Relaxed structures from a DFT study of gaseous Ru(dmpd)2; name: bis(2,4-dimethylpentadienyl)ruthenium

They can include metastable forms and fragments. An ion may have rearranged or come apart. Learned potentials proposed many of the starting structures.

The cation of Ru(dmpd)2 (14 C, 22 H and 1 Ru atoms, charge +1, doublet), relaxed in ωB97X-D3(BJ):
37
pbc="F F F"
Ru -0.406 -0.276 -0.178
C 0.197 -1.246 1.693
C 0.23 0.147 1.945
C 1.503 0.79 2.434
C -0.843 1.008 1.561
C -2.078 0.701 0.89
C -2.878 1.864 0.353
C -2.448 -0.616 0.546
H -0.676 -1.855 1.924
H 1.147 -1.78 1.784
H 1.605 1.833 2.106
H 1.491 0.781 3.536
H 2.385 0.218 2.115
H -0.625 2.077 1.645
H -3.678 2.099 1.075
H -3.359 1.605 -0.6
H -2.268 2.767 0.215
H -2.323 -1.455 1.23
H -3.281 -0.727 -0.153
C -0.728 -1.545 -1.938
C 0.614 -1.697 -1.532
C 1.12 -3.06 -1.123
C 1.48 -0.575 -1.283
C 1.198 0.825 -1.319
C 2.252 1.765 -0.789
C -0.087 1.321 -1.645
H -1.029 -0.828 -2.7
H -1.363 -2.433 -1.881
H 0.302 -3.685 -0.739
H 1.916 -3.005 -0.368
H 1.529 -3.561 -2.015
H 2.449 -0.837 -0.848
H 2.825 2.156 -1.645
H 1.796 2.627 -0.282
H 2.956 1.272 -0.107
H -0.648 0.954 -2.504
H -0.28 2.37 -1.404

The anion of Ru(dmpd)2 (14 C, 22 H and 1 Ru atoms, charge -1, doublet), relaxed in ωB97X-D3(BJ):
37
pbc="F F F"
Ru -0.181 -0.487 -0.461
C -0.838 -1.416 1.353
C -0.282 -0.103 1.57
C 0.966 0.106 2.399
C -0.925 1.006 0.897
C -2.385 1.239 0.792
C -2.789 2.155 -0.344
C -3.32 0.725 1.618
H -1.923 -1.558 1.316
H -0.296 -2.267 1.79
H 1.553 0.959 2.021
H 0.709 0.315 3.455
H 1.607 -0.789 2.379
H -0.356 1.95 0.905
H -2.222 3.101 -0.293
H -3.865 2.392 -0.321
H -2.535 1.684 -1.306
H -3.043 0.08 2.457
H -4.387 0.915 1.453
C 0.282 -2.189 -1.747
C 1.451 -1.802 -0.998
C 2.1 -2.808 -0.067
C 2.007 -0.485 -1.037
C 1.317 0.669 -1.521
C 1.835 2.028 -1.091
C 0.13 0.592 -2.336
H 0.195 -1.929 -2.805
H -0.098 -3.193 -1.518
H 1.332 -3.465 0.369
H 2.642 -2.32 0.759
H 2.814 -3.447 -0.619
H 2.867 -0.299 -0.38
H 2.508 2.451 -1.859
H 0.995 2.727 -0.963
H 2.387 1.98 -0.138
H 0.1 -0.079 -3.198
H -0.352 1.56 -2.532
